Relaxed point defects in InSiTe3 (P-31m)

Each is one defect in a periodic cell, named by the atoms that it adds and removes. Nearby atoms may have rearranged, and its site needn't be the most stable one. Unless it was free, the lattice is the bulk crystal's, which may come from another functional.

One interstitial Ga atom (GaIn10Si10Te30, charge +3), relaxed in r2SCAN+rVV10:
51
Lattice="-3.5382 -6.1283 7.2124 -10.6146 6.1283 0 -10.6146 -6.1283 -7.2124" pbc="T T T"
Si -10.81 -6.135 -6.066
Te -18.877 0.045 -5.677
Te -11.877 -4.002 -5.352
Te -15.319 -2.035 -5.18
Ga -16.697 -0.031 -4.219
Te -13.083 -10.178 -2.001
Te -19.971 -1.988 -2.027
Te -16.506 -8.195 -1.871
Te -20.059 -6.097 -1.851
Te -13.007 -6.131 -1.912
Te -9.393 -4.014 -1.88
Te -12.94 -2.103 -1.939
Te -9.491 0.009 -1.873
Te -12.927 2.073 -1.889
Te -16.518 -4.046 -1.846
Te -5.941 -2.133 -1.813
Te -16.538 0.117 -1.652
Si -10.603 -6.09 -1.179
Si -17.674 -6.128 -1.06
Si -14.038 -0.016 -1.14
Si -7.098 -0.012 -1.14
In -21.308 -3.932 -0.301
In -14.12 -8.165 -0.011
In -14.073 -4.089 -0.002
In -3.574 -2.109 0.016
In -17.731 -2.047 -0.042
In -10.647 -2.01 0.005
In -10.617 2.033 0.043
In -7.256 -3.86 0.259
Si -10.591 -6.155 1.136
Si -17.526 -6.138 1.247
Si -14.176 -0.003 1.173
Si -7.043 0.083 1.172
Te -11.691 -8.305 1.841
Te -8.19 -6.181 1.888
Te -15.127 -6.141 1.938
Te -11.745 -4.067 1.92
Te -4.763 -4.048 1.938
Te -15.34 -2.129 1.866
Te -11.776 -0.017 1.933
Te -4.629 0.068 1.857
Te -8.189 2.213 1.866
Te -11.832 4.02 1.958
Te -18.801 -4.11 2.102
Te -8.32 -1.897 2.061
Te -5.915 -6.288 5.201
Te -9.378 -4.137 5.193
Te -13.021 -2.142 5.248
Si -14.153 -0.045 6.036
In -7.001 -4.312 6.966
In -10.638 -2.169 6.956

One interstitial Ga atom (GaIn10Si10Te30, charge +1), loosely relaxed in r2SCAN+rVV10:
51
Lattice="-3.5382 -6.1283 7.2124 -10.6146 6.1283 0 -10.6146 -6.1283 -7.2124" pbc="T T T"
In -14.163 -4.102 -7.177
Si -10.575 -6.075 -6.014
Te -11.797 -4.027 -5.257
Te -15.353 -2.087 -5.263
Te -18.828 -0.134 -5.093
Te -13.257 -10.119 -2.127
Te -20.017 -6.408 -2.13
Te -19.838 -1.879 -2.084
Te -16.536 -4.033 -1.867
Te -12.947 -2.076 -1.864
Te -5.884 -2.092 -1.887
Te -16.506 -0.005 -1.852
Te -16.501 -8.194 -1.83
Te -13.038 -6.165 -1.845
Te -9.47 -4.05 -1.843
Te -9.507 0.029 -1.81
Te -12.911 2.094 -1.812
In -21.246 -4.101 -1.206
Si -17.716 -6.108 -1.13
Si -10.64 -6.149 -1.113
Si -14.113 0.012 -1.1
Si -7.09 -0.033 -1.116
In -14.147 -4.067 0.027
In -7.072 -4.099 -0.015
In -7.068 4.035 0.023
In -14.178 -8.158 0.066
In -3.555 -2.061 0.056
In -17.656 -2.026 0.076
In -10.621 -2.029 0.068
In -10.595 2.048 0.09
Si -10.583 -6.158 1.212
Si -17.75 -6.127 1.192
Si -14.143 0.01 1.209
Si -7.062 -0.036 1.192
Ga -21.196 -4.045 1.304
Te -15.336 -6.09 1.912
Te -11.804 -4.075 1.935
Te -4.78 -4.057 1.911
Te -8.226 -2.143 1.903
Te -4.664 -0.009 1.939
Te -11.759 4.089 1.943
Te -8.194 -6.141 1.951
Te -15.297 -2.077 1.969
Te -11.751 0.009 1.967
Te -8.245 2.047 1.957
Te -11.927 -8.076 2.195
Te -18.705 -3.995 2.191
Te -9.43 -4.106 5.332
Te -12.945 -2.077 5.347
Te -5.949 -6.158 5.39
Si -14.141 -0.01 6.086

One interstitial Ga atom (GaIn10Si10Te30, charge +2, atomic moments summing to 0.6 μB), loosely relaxed in r2SCAN+rVV10:
51
Lattice="-3.5382 -6.1283 7.2124 -10.6146 6.1283 0 -10.6146 -6.1283 -7.2124" pbc="T T T"
Si -10.604 -6.072 -6.014
Te -11.807 -4.008 -5.267
Te -15.36 -2.086 -5.282
Te -18.848 -0.134 -5.1
Te -13.26 -10.127 -2.104
Te -20.013 -6.418 -2.119
Te -19.858 -1.87 -2.053
Te -16.518 -8.185 -1.855
Te -16.539 -4.006 -1.864
Te -12.947 -2.086 -1.864
Te -5.89 -2.105 -1.874
Te -16.508 0.009 -1.862
Te -13.05 -6.165 -1.838
Te -9.465 -4.044 -1.837
Te -9.503 0.011 -1.827
Te -12.918 2.089 -1.824
In -21.252 -4.114 -1.228
Si -17.707 -6.093 -1.139
Si -10.655 -6.127 -1.104
Si -14.113 0.004 -1.104
Si -7.093 -0.04 -1.117
In -14.139 -4.054 0.035
In -7.071 -4.097 -0.001
In -3.549 2.01 0.016
In -7.057 3.975 0.032
In -14.224 -8.141 0.057
In -3.552 -2.06 0.051
In -17.608 -1.999 0.071
In -10.618 -2.027 0.07
In -10.599 2.04 0.081
Si -17.735 -6.137 1.181
Si -10.57 -6.14 1.218
Si -14.14 0.015 1.205
Si -7.055 -0.037 1.193
Ga -21.202 -4.048 1.373
Te -8.174 -6.154 1.943
Te -15.327 -6.085 1.921
Te -4.763 -4.046 1.915
Te -8.232 -2.129 1.926
Te -4.656 -0.003 1.941
Te -11.765 4.083 1.941
Te -11.798 -4.074 1.955
Te -15.281 -2.074 1.983
Te -11.747 0.013 1.96
Te -8.259 2.036 1.957
Te -11.923 -8.068 2.172
Te -18.704 -3.999 2.16
Te -9.425 -4.118 5.316
Te -5.949 -6.171 5.371
Te -12.914 -2.077 5.366
Si -14.153 -0.023 6.09

One interstitial Ga atom (GaIn10Si10Te30, charge +3), relaxed in HSE06:
51
Lattice="-3.5382 -6.1283 7.2124 -10.6146 6.1283 0 -10.6146 -6.1283 -7.2124" pbc="T T T"
Si -10.804 -6.135 -6.057
Te -18.872 0.039 -5.704
Te -11.886 -4.006 -5.374
Te -15.315 -2.026 -5.169
Ga -16.698 -0.024 -4.218
Te -13.097 -10.172 -1.993
Te -19.971 -1.978 -2.013
Te -13.008 -6.123 -1.891
Te -9.39 -4.015 -1.858
Te -12.928 -2.108 -1.922
Te -9.49 0.008 -1.854
Te -12.927 2.082 -1.879
Te -16.527 -8.189 -1.832
Te -20.067 -6.107 -1.821
Te -16.529 -4.053 -1.81
Te -5.939 -2.129 -1.797
Te -16.524 0.124 -1.651
Si -10.605 -6.087 -1.178
Si -14.028 -0.016 -1.152
Si -7.097 -0.011 -1.14
Si -17.692 -6.125 -1.032
In -21.321 -3.922 -0.324
In -14.128 -8.158 -0.011
In -14.07 -4.087 0.007
In -3.575 -2.111 0.024
In -17.733 -2.037 -0.044
In -10.645 -2.015 0.009
In -10.618 2.027 0.037
In -7.256 -3.843 0.249
Si -10.589 -6.156 1.125
Si -14.176 -0.009 1.151
Si -7.038 0.079 1.162
Si -17.53 -6.141 1.264
Te -11.681 -8.31 1.806
Te -15.348 -2.119 1.845
Te -4.627 0.08 1.834
Te -8.187 2.201 1.84
Te -8.188 -6.176 1.85
Te -15.13 -6.146 1.921
Te -11.741 -4.074 1.904
Te -4.761 -4.063 1.912
Te -11.784 -0.022 1.907
Te -11.832 4.016 1.94
Te -8.328 -1.883 2.05
Te -18.787 -4.12 2.115
Te -5.893 -6.297 5.227
Te -9.377 -4.141 5.208
Te -13.021 -2.134 5.266
Si -14.142 -0.041 6.053
In -6.996 -4.327 6.963
In -10.64 -2.187 6.955

One interstitial Ga atom (GaIn10Si10Te30, charge +2, atomic moments summing to 0.6 μB), relaxed in HSE06:
51
Lattice="-3.5382 -6.1283 7.2124 -10.6146 6.1283 0 -10.6146 -6.1283 -7.2124" pbc="T T T"
Si -10.61 -6.072 -6.019
Te -11.811 -4.008 -5.29
Te -15.37 -2.094 -5.303
Te -18.864 -0.146 -5.114
Te -13.28 -10.132 -2.101
Te -19.99 -6.43 -2.113
Te -19.852 -1.844 -2.049
Te -5.887 -2.096 -1.862
Te -16.522 -8.178 -1.84
Te -13.054 -6.165 -1.814
Te -16.54 -4 -1.84
Te -9.469 -4.045 -1.821
Te -12.948 -2.079 -1.838
Te -16.511 0.019 -1.842
Te -9.496 0.005 -1.816
Te -12.929 2.088 -1.817
In -21.251 -4.11 -1.253
Si -17.7 -6.089 -1.129
Si -10.659 -6.12 -1.1
Si -14.118 0.007 -1.099
Si -7.093 -0.037 -1.115
In -7.065 -4.08 0.009
In -14.132 -4.049 0.041
In -3.554 -2.066 0.05
In -3.555 2.004 0.011
In -7.055 3.957 0.024
In -14.241 -8.135 0.056
In -17.592 -1.988 0.069
In -10.613 -2.026 0.071
In -10.604 2.03 0.074
Si -17.74 -6.147 1.182
Si -10.566 -6.145 1.211
Si -14.136 0.013 1.202
Si -7.054 -0.036 1.186
Ga -21.204 -4.051 1.4
Te -8.173 -6.161 1.921
Te -15.34 -6.082 1.91
Te -11.791 -4.085 1.935
Te -4.748 -4.051 1.911
Te -8.236 -2.116 1.921
Te -11.748 0.004 1.945
Te -4.657 -0.008 1.918
Te -8.259 2.032 1.942
Te -11.762 4.087 1.924
Te -15.283 -2.075 1.964
Te -11.924 -8.056 2.168
Te -18.691 -4.01 2.156
Te -9.424 -4.119 5.325
Te -5.937 -6.169 5.391
Te -12.91 -2.076 5.385
Si -14.148 -0.027 6.095

One interstitial Ga atom (GaIn10Si10Te30, charge +1), relaxed in HSE06:
51
Lattice="-3.5382 -6.1283 7.2124 -10.6146 6.1283 0 -10.6146 -6.1283 -7.2124" pbc="T T T"
In -14.166 -4.103 -7.184
Si -10.582 -6.077 -6.017
Te -11.804 -4.031 -5.275
Te -15.354 -2.089 -5.284
Te -18.845 -0.145 -5.098
Te -13.282 -10.118 -2.129
Te -19.989 -6.436 -2.134
Te -19.834 -1.852 -2.086
Te -5.884 -2.08 -1.875
Te -16.502 -8.186 -1.814
Te -13.039 -6.164 -1.822
Te -16.534 -4.026 -1.845
Te -9.472 -4.05 -1.825
Te -12.95 -2.073 -1.838
Te -16.51 -0.005 -1.839
Te -9.499 0.024 -1.802
Te -12.92 2.09 -1.803
In -21.247 -4.102 -1.224
Si -17.709 -6.104 -1.122
Si -10.643 -6.143 -1.107
Si -14.119 0.012 -1.096
Si -7.089 -0.026 -1.114
In -14.144 -4.064 0.034
In -7.066 -4.09 -0.012
In -7.068 4.035 0.028
In -14.182 -8.16 0.073
In -3.556 -2.064 0.055
In -17.656 -2.025 0.077
In -10.618 -2.027 0.069
In -10.596 2.041 0.085
Si -10.583 -6.166 1.208
Si -17.749 -6.129 1.192
Si -14.143 0.005 1.204
Si -7.058 -0.034 1.186
Ga -21.201 -4.048 1.298
Te -15.34 -6.092 1.897
Te -8.193 -6.146 1.929
Te -11.797 -4.086 1.913
Te -4.766 -4.061 1.902
Te -8.228 -2.13 1.897
Te -4.664 -0.01 1.919
Te -8.246 2.04 1.943
Te -11.762 4.088 1.926
Te -15.302 -2.08 1.95
Te -11.756 0.003 1.954
Te -11.932 -8.065 2.199
Te -18.69 -4.001 2.19
Te -9.433 -4.095 5.35
Te -5.936 -6.158 5.413
Te -12.938 -2.071 5.368
Si -14.136 -0.007 6.093
